Relaxed structures from a DFT study of interstitial C at the Σ5 (310)[001] symmetric tilt grain boundary in CsCl-type RuAl

They can include metastable forms and reference structures, such as a clean host or a free molecule. Learned potentials proposed many of the starting structures, and made any amorphous part.

A slab (78 Al, 1 C and 78 Ru atoms, net moment 0.1 μB), relaxed in r2SCAN with the first 24 atoms held:
157
Lattice="8.9491 0 0 0 9.4332 0 0 0 37.64" pbc="T T F"
Al 0.002 8.624 17.707
Al 2.985 8.624 17.707
Al 5.968 8.624 17.707
Ru 1.493 3.805 18.046
Ru 4.476 3.805 18.046
Ru 7.459 3.805 18.046
Al 0.002 1.776 18.647
Al 2.985 1.776 18.647
Al 5.968 1.776 18.647
Ru 0.002 6.536 18.913
Ru 2.985 6.536 18.913
Ru 5.968 6.536 18.913
Ru 1.493 8.679 19.827
Ru 4.476 8.679 19.827
Ru 7.459 8.679 19.827
Al 0.002 4.094 20.071
Al 2.985 4.094 20.071
Al 5.968 4.094 20.071
Ru 1.493 5.921 20.908
Ru 4.476 5.921 20.908
Ru 7.459 5.921 20.908
Al 0.002 0.979 21.171
Al 2.985 0.979 21.171
Al 5.968 0.979 21.171
C 1.494 2.599 6.298
Ru 3.356 2.836 6.399
Ru 8.581 2.834 6.399
Ru 5.969 2.857 6.509
Ru 1.496 0.943 7.423
Ru 4.542 0.986 7.521
Ru 7.396 0.986 7.522
Al 3.038 5.372 7.604
Al 5.969 5.365 7.597
Al 8.898 5.372 7.605
Ru 1.494 3.547 8.253
Al 3.011 8.427 8.403
Al 5.968 8.394 8.429
Al 8.926 8.427 8.403
Ru 4.505 3.553 8.497
Ru 7.432 3.552 8.497
Ru 1.494 6.503 9.188
Ru 4.479 6.487 9.241
Ru 7.458 6.487 9.241
Al 0.023 1.696 9.403
Al 2.965 1.696 9.403
Al 5.968 1.692 9.483
Al 0.032 4.647 10.317
Al 2.956 4.647 10.316
Ru 1.495 9.277 10.295
Ru 4.475 9.279 10.326
Ru 7.463 9.278 10.326
Al 5.968 4.669 10.382
Ru 1.494 2.732 11.189
Ru 4.464 2.731 11.233
Ru 7.473 2.731 11.232
Al 0.012 7.405 11.203
Al 2.976 7.404 11.203
Al 5.968 7.403 11.223
Al 0.012 0.842 12.19
Al 2.975 0.842 12.191
Al 5.969 0.846 12.205
Ru 1.494 5.56 12.193
Ru 4.463 5.559 12.207
Ru 7.473 5.559 12.207
Al 0.012 3.637 13.095
Al 2.974 3.636 13.095
Al 5.968 3.639 13.098
Ru 1.493 8.378 13.113
Ru 4.474 8.381 13.116
Ru 7.462 8.381 13.116
Ru 1.493 1.784 14.08
Ru 4.474 1.785 14.088
Ru 7.461 1.785 14.088
Al 0.005 6.538 14.096
Al 2.981 6.538 14.096
Al 5.968 6.534 14.09
Ru 1.493 4.603 14.954
Ru 4.475 4.6 14.953
Ru 7.46 4.6 14.953
Al 0.004 9.307 14.992
Al 2.982 9.307 14.992
Al 5.968 9.306 14.993
Al 0.004 2.809 15.984
Al 2.983 2.809 15.983
Al 5.968 2.809 15.984
Ru 1.493 7.44 16.049
Ru 4.476 7.44 16.048
Ru 7.459 7.439 16.049
Al 0.001 5.479 16.721
Al 2.985 5.479 16.721
Al 5.967 5.479 16.719
Ru 1.493 0.943 16.872
Ru 4.476 0.942 16.873
Ru 7.46 0.942 16.873
Ru 1.493 2.96 21.758
Ru 4.476 2.959 21.758
Ru 7.46 2.959 21.758
Al 0.001 7.744 21.859
Al 2.985 7.744 21.859
Al 5.968 7.744 21.859
Al 0.002 4.818 22.831
Al 2.985 4.818 22.831
Al 5.968 4.818 22.831
Ru 1.493 0.104 22.896
Ru 4.476 0.104 22.896
Ru 7.459 0.104 22.896
Ru 1.493 6.716 23.721
Ru 4.476 6.716 23.721
Ru 7.459 6.716 23.721
Al 0.002 2.025 23.753
Al 2.985 2.025 23.753
Al 5.968 2.025 23.753
Ru 1.494 3.871 24.693
Ru 4.477 3.871 24.693
Ru 7.46 3.871 24.693
Al 0.002 8.561 24.753
Al 2.985 8.561 24.753
Al 5.968 8.561 24.753
Al 0.003 5.782 25.607
Al 2.986 5.782 25.607
Al 5.969 5.782 25.607
Ru 1.494 1.042 25.653
Ru 4.477 1.042 25.653
Ru 7.46 1.042 25.653
Al 0.003 2.914 26.589
Al 2.986 2.914 26.589
Al 5.969 2.914 26.589
Ru 1.494 7.639 26.611
Ru 4.477 7.639 26.611
Ru 7.46 7.639 26.611
Al 0.004 0.091 27.541
Al 2.987 0.091 27.541
Al 5.97 0.091 27.541
Ru 1.495 4.809 27.464
Ru 4.478 4.809 27.464
Ru 7.461 4.809 27.464
Ru 1.496 2.013 28.548
Ru 4.479 2.013 28.548
Ru 7.462 2.013 28.548
Al 0.003 6.653 28.464
Al 2.986 6.653 28.464
Al 5.969 6.653 28.464
Al 0.004 3.894 29.334
Al 2.986 3.894 29.334
Al 5.97 3.894 29.334
Ru 1.496 8.554 29.495
Ru 4.479 8.554 29.495
Ru 7.462 8.554 29.495
Al 0.003 0.944 30.169
Al 2.986 0.944 30.169
Al 5.969 0.944 30.169
Ru 1.496 5.667 30.341
Ru 4.479 5.667 30.341
Ru 7.462 5.667 30.341
Al 0.003 7.44 31.14
Al 2.986 7.44 31.14
Al 5.969 7.44 31.14

A slab (78 Al, 1 C and 78 Ru atoms, net moment 4.3 μB), relaxed in r2SCAN with the first 24 atoms held:
157
Lattice="8.9491 0 0 0 9.4332 0 0 0 37.64" pbc="T T F"
Al 0.002 8.624 17.707
Al 2.985 8.624 17.707
Al 5.968 8.624 17.707
Ru 1.493 3.805 18.046
Ru 4.476 3.805 18.046
Ru 7.459 3.805 18.046
Al 0.002 1.776 18.647
Al 2.985 1.776 18.647
Al 5.968 1.776 18.647
Ru 0.002 6.536 18.913
Ru 2.985 6.536 18.913
Ru 5.968 6.536 18.913
Ru 1.493 8.679 19.827
Ru 4.476 8.679 19.827
Ru 7.459 8.679 19.827
Al 0.002 4.094 20.071
Al 2.985 4.094 20.071
Al 5.968 4.094 20.071
Ru 1.493 5.921 20.908
Ru 4.476 5.921 20.908
Ru 7.459 5.921 20.908
Al 0.002 0.979 21.171
Al 2.985 0.979 21.171
Al 5.968 0.979 21.171
Ru 0.003 2.536 6.527
Ru 3.088 2.829 6.455
Ru 5.867 2.827 6.456
C 0.003 0.585 6.931
Ru 1.83 0.91 7.439
Ru 7.126 0.91 7.439
Ru 4.476 0.988 7.501
Al 0.002 5.346 7.593
Al 2.978 5.383 7.603
Al 5.975 5.382 7.603
Ru 1.507 3.527 8.371
Ru 7.446 3.527 8.372
Ru 4.476 3.573 8.43
Al 3.039 8.332 8.423
Al 5.915 8.333 8.423
Al 0.002 8.421 8.373
Ru 1.479 6.482 9.217
Ru 7.475 6.481 9.218
Ru 4.477 6.441 9.264
Al 0.003 1.693 9.402
Al 3.021 1.74 9.523
Al 5.932 1.74 9.523
Al 0.002 4.628 10.32
Al 2.959 4.633 10.35
Al 5.994 4.633 10.35
Ru 1.501 9.284 10.26
Ru 4.477 9.268 10.326
Ru 7.453 9.284 10.26
Ru 1.478 2.725 11.231
Ru 7.475 2.725 11.231
Al 0.002 7.419 11.195
Al 2.975 7.399 11.208
Al 5.978 7.399 11.207
Ru 4.477 2.748 11.274
Al 0.002 0.823 12.173
Al 2.975 0.834 12.195
Al 5.978 0.834 12.195
Ru 1.484 5.561 12.197
Ru 4.476 5.555 12.205
Ru 7.469 5.561 12.198
Al 0.002 3.642 13.107
Al 2.967 3.645 13.112
Al 5.986 3.645 13.112
Ru 1.492 8.378 13.107
Ru 4.477 8.378 13.114
Ru 7.461 8.378 13.107
Ru 1.489 1.779 14.083
Ru 4.476 1.783 14.086
Ru 7.464 1.779 14.084
Al 0.002 6.537 14.094
Al 2.984 6.534 14.091
Al 5.969 6.534 14.091
Ru 1.491 4.604 14.961
Ru 4.476 4.6 14.957
Ru 7.461 4.604 14.961
Al 0.002 9.304 14.989
Al 2.984 9.305 14.989
Al 5.969 9.305 14.99
Al 0.002 2.809 15.984
Al 2.983 2.808 15.982
Al 5.97 2.808 15.983
Ru 1.494 7.442 16.045
Ru 4.476 7.44 16.047
Ru 7.459 7.442 16.045
Al 0.002 5.483 16.724
Al 2.986 5.481 16.721
Al 5.966 5.481 16.721
Ru 1.493 0.942 16.872
Ru 4.476 0.942 16.872
Ru 7.46 0.942 16.872
Ru 1.493 2.96 21.758
Ru 4.476 2.959 21.757
Ru 7.46 2.96 21.758
Al 0.001 7.744 21.86
Al 2.985 7.744 21.859
Al 5.968 7.744 21.859
Al 0.002 4.818 22.831
Al 2.985 4.818 22.831
Al 5.968 4.818 22.831
Ru 1.493 0.104 22.896
Ru 4.476 0.104 22.896
Ru 7.459 0.104 22.896
Ru 1.493 6.716 23.721
Ru 4.476 6.716 23.721
Ru 7.459 6.716 23.721
Al 0.002 2.025 23.753
Al 2.985 2.025 23.753
Al 5.968 2.025 23.753
Ru 1.494 3.871 24.693
Ru 4.477 3.871 24.693
Ru 7.46 3.871 24.693
Al 0.002 8.561 24.753
Al 2.985 8.561 24.753
Al 5.968 8.561 24.753
Al 0.003 5.782 25.607
Al 2.986 5.782 25.607
Al 5.969 5.782 25.607
Ru 1.494 1.042 25.653
Ru 4.477 1.042 25.653
Ru 7.46 1.042 25.653
Al 0.003 2.914 26.589
Al 2.986 2.914 26.589
Al 5.969 2.914 26.589
Ru 1.494 7.639 26.611
Ru 4.477 7.639 26.611
Ru 7.46 7.639 26.611
Al 0.004 0.091 27.541
Al 2.987 0.091 27.541
Al 5.97 0.091 27.541
Ru 1.495 4.809 27.464
Ru 4.478 4.809 27.464
Ru 7.461 4.809 27.464
Ru 1.496 2.013 28.548
Ru 4.479 2.013 28.548
Ru 7.462 2.013 28.548
Al 0.003 6.653 28.464
Al 2.986 6.653 28.464
Al 5.969 6.653 28.464
Al 0.003 3.894 29.334
Al 2.986 3.894 29.334
Al 5.97 3.894 29.334
Ru 1.495 8.554 29.495
Ru 4.478 8.554 29.495
Ru 7.462 8.554 29.495
Al 0.003 0.944 30.169
Al 2.986 0.944 30.169
Al 5.969 0.944 30.169
Ru 1.496 5.667 30.341
Ru 4.479 5.667 30.341
Ru 7.462 5.667 30.341
Al 0.003 7.44 31.14
Al 2.986 7.44 31.14
Al 5.969 7.441 31.14

A slab (78 Al, 1 C and 78 Ru atoms, net moment 4 μB), relaxed in r2SCAN with the first 24 atoms held:
157
Lattice="8.9491 0 0 0 9.4332 0 0 0 37.64" pbc="T T F"
Al 0.002 8.624 17.707
Al 2.985 8.624 17.707
Al 5.968 8.624 17.707
Ru 1.493 3.805 18.046
Ru 4.476 3.805 18.046
Ru 7.459 3.805 18.046
Al 0.002 1.776 18.647
Al 2.985 1.776 18.647
Al 5.968 1.776 18.647
Ru 0.002 6.536 18.913
Ru 2.985 6.536 18.913
Ru 5.968 6.536 18.913
Ru 1.493 8.679 19.827
Ru 4.476 8.679 19.827
Ru 7.459 8.679 19.827
Al 0.002 4.094 20.071
Al 2.985 4.094 20.071
Al 5.968 4.094 20.071
Ru 1.493 5.921 20.908
Ru 4.476 5.921 20.908
Ru 7.459 5.921 20.908
Al 0.002 0.979 21.171
Al 2.985 0.979 21.171
Al 5.968 0.979 21.171
C 0.004 0.876 6.199
Ru 0.004 2.802 6.443
Ru 3.023 2.73 6.526
Ru 5.932 2.728 6.527
Ru 1.481 0.874 7.425
Ru 7.477 0.873 7.425
Ru 4.476 0.952 7.502
Al 0.003 5.399 7.585
Al 2.989 5.386 7.614
Al 5.966 5.385 7.613
Ru 1.5 3.573 8.392
Ru 4.477 3.555 8.414
Ru 7.455 3.572 8.392
Al 0.004 8.336 8.447
Al 2.993 8.371 8.412
Al 5.96 8.372 8.412
Ru 4.478 6.472 9.248
Ru 1.497 6.468 9.251
Ru 7.458 6.468 9.25
Al 0.003 1.716 9.412
Al 2.993 1.723 9.458
Al 5.962 1.722 9.457
Al 0.002 4.633 10.339
Ru 1.494 9.289 10.278
Ru 4.477 9.277 10.304
Ru 7.462 9.289 10.277
Al 2.986 4.632 10.353
Al 5.969 4.632 10.353
Ru 1.488 2.728 11.225
Ru 4.477 2.728 11.243
Ru 7.465 2.728 11.225
Al 0.003 7.41 11.213
Al 2.982 7.412 11.209
Al 5.972 7.412 11.209
Al 0.002 0.834 12.182
Al 2.982 0.835 12.189
Al 5.973 0.834 12.189
Ru 1.492 5.56 12.204
Ru 4.477 5.562 12.207
Ru 7.461 5.56 12.205
Al 0.002 3.639 13.1
Al 2.982 3.64 13.102
Al 5.971 3.639 13.102
Ru 1.494 8.381 13.112
Ru 4.477 8.38 13.116
Ru 7.459 8.38 13.112
Ru 1.492 1.782 14.082
Ru 4.476 1.781 14.083
Ru 7.461 1.782 14.083
Al 0.002 6.537 14.094
Al 2.984 6.536 14.095
Al 5.968 6.537 14.096
Ru 1.493 4.601 14.957
Ru 4.476 4.601 14.956
Ru 7.46 4.601 14.957
Al 0.002 9.307 14.991
Al 2.984 9.306 14.992
Al 5.969 9.306 14.992
Al 0.002 2.808 15.983
Al 2.985 2.808 15.982
Al 5.968 2.808 15.982
Ru 1.493 7.441 16.047
Ru 4.476 7.44 16.05
Ru 7.459 7.441 16.048
Al 0.002 5.48 16.721
Al 2.984 5.479 16.721
Al 5.967 5.479 16.721
Ru 1.493 0.942 16.872
Ru 4.476 0.942 16.872
Ru 7.46 0.942 16.872
Ru 1.493 2.96 21.758
Ru 4.476 2.96 21.758
Ru 7.459 2.96 21.758
Al 0.002 7.744 21.859
Al 2.985 7.744 21.859
Al 5.968 7.744 21.859
Al 0.002 4.818 22.831
Al 2.985 4.818 22.831
Al 5.968 4.818 22.831
Ru 1.493 0.104 22.896
Ru 4.476 0.104 22.896
Ru 7.459 0.104 22.896
Ru 1.493 6.716 23.721
Ru 4.476 6.716 23.721
Ru 7.459 6.716 23.721
Al 0.002 2.025 23.753
Al 2.985 2.025 23.753
Al 5.968 2.025 23.753
Ru 1.494 3.871 24.693
Ru 4.477 3.871 24.693
Ru 7.46 3.871 24.693
Al 0.002 8.561 24.753
Al 2.985 8.561 24.753
Al 5.968 8.561 24.753
Al 0.003 5.782 25.607
Al 2.986 5.782 25.607
Al 5.969 5.782 25.607
Ru 1.494 1.042 25.653
Ru 4.477 1.042 25.653
Ru 7.46 1.042 25.653
Al 0.003 2.914 26.589
Al 2.986 2.914 26.589
Al 5.969 2.914 26.589
Ru 1.494 7.639 26.611
Ru 4.477 7.639 26.611
Ru 7.46 7.639 26.611
Al 0.004 0.091 27.541
Al 2.987 0.091 27.541
Al 5.97 0.091 27.541
Ru 1.495 4.809 27.464
Ru 4.478 4.809 27.464
Ru 7.461 4.809 27.464
Ru 1.496 2.013 28.548
Ru 4.479 2.013 28.548
Ru 7.462 2.013 28.548
Al 0.003 6.653 28.464
Al 2.986 6.653 28.464
Al 5.969 6.653 28.464
Al 0.004 3.894 29.334
Al 2.986 3.894 29.334
Al 5.97 3.894 29.334
Ru 1.495 8.554 29.495
Ru 4.479 8.554 29.495
Ru 7.462 8.554 29.495
Al 0.003 0.944 30.169
Al 2.986 0.944 30.169
Al 5.969 0.944 30.169
Ru 1.496 5.667 30.341
Ru 4.479 5.667 30.341
Ru 7.462 5.667 30.341
Al 0.003 7.44 31.14
Al 2.986 7.44 31.14
Al 5.969 7.44 31.14

A slab (78 Al, 1 C and 78 Ru atoms, net moment 0.8 μB), relaxed in r2SCAN with the first 24 atoms held:
157
Lattice="8.9491 0 0 0 9.4332 0 0 0 37.64" pbc="T T F"
Al 0.002 8.624 17.707
Al 2.985 8.624 17.707
Al 5.968 8.624 17.707
Ru 1.493 3.805 18.046
Ru 4.476 3.805 18.046
Ru 7.459 3.805 18.046
Al 0.002 1.776 18.647
Al 2.985 1.776 18.647
Al 5.968 1.776 18.647
Ru 0.002 6.536 18.913
Ru 2.985 6.536 18.913
Ru 5.968 6.536 18.913
Ru 1.493 8.679 19.827
Ru 4.476 8.679 19.827
Ru 7.459 8.679 19.827
Al 0.002 4.094 20.071
Al 2.985 4.094 20.071
Al 5.968 4.094 20.071
Ru 1.493 5.921 20.908
Ru 4.476 5.921 20.908
Ru 7.459 5.921 20.908
Al 0.002 0.979 21.171
Al 2.985 0.979 21.171
Al 5.968 0.979 21.171
Ru 8.414 3.33 6.205
Ru 3.125 2.748 6.448
C 1.126 2.459 6.487
Ru 5.986 2.805 6.518
Ru 1.513 0.863 7.494
Ru 4.525 0.971 7.496
Ru 7.456 1.028 7.499
Al 2.997 5.347 7.603
Al 5.992 5.373 7.584
Al 8.878 5.425 7.579
Ru 1.435 3.532 8.284
Ru 4.487 3.546 8.426
Al 3.051 8.396 8.423
Al 6.01 8.43 8.417
Al 8.907 8.41 8.42
Ru 7.407 3.547 8.506
Ru 1.49 6.502 9.189
Ru 4.488 6.486 9.22
Ru 7.444 6.492 9.262
Al 0.003 1.693 9.439
Al 2.97 1.7 9.409
Al 5.975 1.691 9.459
Al 2.959 4.64 10.303
Al 0.021 4.654 10.32
Ru 1.499 9.276 10.304
Ru 4.486 9.283 10.321
Ru 7.462 9.284 10.338
Al 5.955 4.657 10.367
Ru 1.492 2.733 11.195
Ru 4.464 2.731 11.217
Ru 7.464 2.739 11.246
Al 0.012 7.404 11.208
Al 2.982 7.403 11.198
Al 5.96 7.402 11.224
Al 0.013 0.844 12.197
Al 2.979 0.844 12.189
Al 5.964 0.85 12.206
Ru 1.496 5.558 12.191
Ru 4.461 5.557 12.199
Ru 7.467 5.558 12.207
Al 0.013 3.638 13.098
Al 2.978 3.635 13.092
Al 5.959 3.639 13.099
Ru 1.496 8.377 13.115
Ru 4.473 8.381 13.116
Ru 7.461 8.382 13.115
Ru 1.495 1.784 14.084
Ru 4.472 1.783 14.087
Ru 7.46 1.784 14.091
Al 0.005 6.537 14.093
Al 2.982 6.537 14.095
Al 5.964 6.534 14.089
Ru 1.493 4.603 14.953
Ru 4.473 4.601 14.954
Ru 7.459 4.6 14.951
Al 0.004 9.306 14.993
Al 2.983 9.306 14.994
Al 5.967 9.305 14.992
Al 0.004 2.809 15.984
Al 2.984 2.81 15.985
Al 5.966 2.81 15.985
Ru 1.493 7.44 16.048
Ru 4.476 7.44 16.048
Ru 7.459 7.44 16.046
Al 0.001 5.479 16.72
Al 2.984 5.479 16.721
Al 5.967 5.479 16.719
Ru 1.493 0.943 16.873
Ru 4.476 0.942 16.873
Ru 7.46 0.942 16.873
Ru 1.493 2.96 21.758
Ru 4.476 2.959 21.757
Ru 7.46 2.959 21.758
Al 0.001 7.744 21.859
Al 2.985 7.744 21.859
Al 5.968 7.744 21.859
Al 0.002 4.818 22.831
Al 2.985 4.818 22.831
Al 5.968 4.818 22.831
Ru 1.493 0.104 22.896
Ru 4.476 0.104 22.896
Ru 7.459 0.104 22.896
Ru 1.493 6.716 23.721
Ru 4.476 6.716 23.721
Ru 7.459 6.716 23.721
Al 0.002 2.025 23.753
Al 2.985 2.025 23.753
Al 5.968 2.025 23.753
Ru 1.494 3.871 24.693
Ru 4.477 3.871 24.693
Ru 7.46 3.871 24.693
Al 0.002 8.561 24.753
Al 2.985 8.561 24.753
Al 5.968 8.561 24.753
Al 0.003 5.782 25.607
Al 2.986 5.782 25.607
Al 5.969 5.782 25.607
Ru 1.494 1.042 25.653
Ru 4.477 1.042 25.653
Ru 7.46 1.042 25.653
Al 0.003 2.914 26.589
Al 2.986 2.914 26.589
Al 5.969 2.914 26.589
Ru 1.494 7.639 26.611
Ru 4.477 7.639 26.611
Ru 7.46 7.639 26.611
Al 0.004 0.091 27.541
Al 2.987 0.091 27.541
Al 5.97 0.091 27.541
Ru 1.495 4.809 27.464
Ru 4.478 4.809 27.464
Ru 7.461 4.809 27.464
Ru 1.496 2.013 28.548
Ru 4.479 2.013 28.548
Ru 7.462 2.013 28.548
Al 0.003 6.653 28.464
Al 2.986 6.653 28.464
Al 5.969 6.653 28.464
Al 0.004 3.894 29.334
Al 2.986 3.894 29.334
Al 5.97 3.894 29.334
Ru 1.496 8.554 29.495
Ru 4.479 8.554 29.495
Ru 7.462 8.554 29.495
Al 0.003 0.944 30.169
Al 2.986 0.944 30.169
Al 5.969 0.944 30.169
Ru 1.496 5.667 30.341
Ru 4.479 5.667 30.341
Ru 7.462 5.667 30.341
Al 0.003 7.44 31.14
Al 2.986 7.44 31.14
Al 5.969 7.44 31.14

A slab (78 Al and 78 Ru atoms, net moment 1.6 μB), relaxed in r2SCAN with the first 24 atoms held:
156
Lattice="8.9491 0 0 0 9.4332 0 0 0 37.64" pbc="T T F"
Al 0.002 8.624 17.707
Al 2.985 8.624 17.707
Al 5.968 8.624 17.707
Ru 1.493 3.805 18.046
Ru 4.476 3.805 18.046
Ru 7.459 3.805 18.046
Al 0.002 1.776 18.647
Al 2.985 1.776 18.647
Al 5.968 1.776 18.647
Ru 0.002 6.536 18.913
Ru 2.985 6.536 18.913
Ru 5.968 6.536 18.913
Ru 1.493 8.679 19.827
Ru 4.476 8.679 19.827
Ru 7.459 8.679 19.827
Al 0.002 4.094 20.071
Al 2.985 4.094 20.071
Al 5.968 4.094 20.071
Ru 1.493 5.921 20.908
Ru 4.476 5.921 20.908
Ru 7.459 5.921 20.908
Al 0.002 0.979 21.171
Al 2.985 0.979 21.171
Al 5.968 0.979 21.171
Ru 0.032 2.727 6.492
Ru 2.958 2.728 6.492
Ru 5.97 2.746 6.479
Ru 1.495 0.943 7.483
Ru 4.483 0.952 7.491
Ru 7.456 0.952 7.492
Al 2.992 5.395 7.608
Al 5.969 5.388 7.609
Al 8.944 5.395 7.607
Ru 1.494 3.56 8.38
Ru 4.476 3.554 8.386
Ru 7.461 3.554 8.386
Al 2.992 8.404 8.436
Al 5.969 8.408 8.428
Al 8.946 8.404 8.436
Ru 1.494 6.487 9.234
Ru 4.48 6.488 9.237
Ru 7.458 6.488 9.236
Al 0 1.701 9.435
Al 2.988 1.701 9.435
Al 5.969 1.703 9.437
Al 0 4.641 10.336
Al 2.988 4.641 10.336
Al 5.968 4.639 10.334
Ru 1.494 9.277 10.316
Ru 4.479 9.277 10.321
Ru 7.459 9.277 10.321
Ru 1.494 2.733 11.215
Ru 4.476 2.732 11.22
Ru 7.46 2.732 11.22
Al 0.002 7.402 11.216
Al 2.985 7.402 11.216
Al 5.968 7.401 11.218
Al 0.003 0.844 12.195
Al 2.984 0.844 12.195
Al 5.968 0.844 12.197
Ru 1.494 5.555 12.199
Ru 4.477 5.554 12.2
Ru 7.459 5.554 12.2
Al 0.003 3.637 13.097
Al 2.984 3.637 13.097
Al 5.968 3.637 13.098
Ru 1.493 8.38 13.118
Ru 4.476 8.38 13.118
Ru 7.46 8.381 13.118
Ru 1.493 1.784 14.085
Ru 4.476 1.783 14.085
Ru 7.46 1.783 14.085
Al 0.002 6.535 14.092
Al 2.984 6.535 14.092
Al 5.968 6.535 14.093
Ru 1.493 4.601 14.954
Ru 4.476 4.601 14.954
Ru 7.459 4.601 14.954
Al 0.002 9.306 14.994
Al 2.985 9.307 14.994
Al 5.968 9.307 14.994
Al 0.002 2.809 15.983
Al 2.985 2.809 15.983
Al 5.968 2.809 15.983
Ru 1.493 7.439 16.048
Ru 4.476 7.44 16.048
Ru 7.459 7.44 16.048
Al 0.002 5.479 16.72
Al 2.985 5.479 16.72
Al 5.968 5.479 16.72
Ru 1.493 0.942 16.873
Ru 4.476 0.942 16.873
Ru 7.46 0.942 16.873
Ru 1.493 2.96 21.758
Ru 4.476 2.96 21.758
Ru 7.46 2.96 21.758
Al 0.001 7.744 21.859
Al 2.985 7.744 21.859
Al 5.968 7.744 21.859
Al 0.002 4.818 22.831
Al 2.985 4.818 22.831
Al 5.968 4.818 22.831
Ru 1.493 0.104 22.896
Ru 4.476 0.104 22.896
Ru 7.459 0.104 22.896
Ru 1.493 6.716 23.721
Ru 4.476 6.716 23.721
Ru 7.459 6.716 23.721
Al 0.002 2.025 23.753
Al 2.985 2.025 23.753
Al 5.968 2.025 23.753
Ru 1.494 3.871 24.693
Ru 4.477 3.871 24.693
Ru 7.46 3.871 24.693
Al 0.002 8.561 24.753
Al 2.985 8.561 24.753
Al 5.968 8.561 24.753
Al 0.003 5.782 25.607
Al 2.986 5.782 25.607
Al 5.969 5.782 25.607
Ru 1.494 1.042 25.653
Ru 4.477 1.042 25.653
Ru 7.46 1.042 25.653
Al 0.003 2.914 26.589
Al 2.986 2.914 26.589
Al 5.969 2.914 26.589
Ru 1.494 7.639 26.611
Ru 4.477 7.639 26.611
Ru 7.46 7.639 26.611
Al 0.004 0.091 27.541
Al 2.987 0.091 27.541
Al 5.97 0.091 27.541
Ru 1.495 4.809 27.464
Ru 4.478 4.809 27.464
Ru 7.461 4.809 27.464
Ru 1.496 2.013 28.548
Ru 4.479 2.013 28.548
Ru 7.462 2.013 28.548
Al 0.003 6.653 28.464
Al 2.986 6.653 28.464
Al 5.969 6.653 28.464
Al 0.004 3.894 29.334
Al 2.986 3.894 29.334
Al 5.97 3.894 29.334
Ru 1.495 8.554 29.495
Ru 4.479 8.554 29.495
Ru 7.462 8.554 29.495
Al 0.003 0.944 30.169
Al 2.986 0.944 30.169
Al 5.969 0.944 30.169
Ru 1.496 5.667 30.341
Ru 4.479 5.667 30.341
Ru 7.462 5.667 30.341
Al 0.003 7.441 31.14
Al 2.986 7.441 31.14
Al 5.969 7.441 31.14
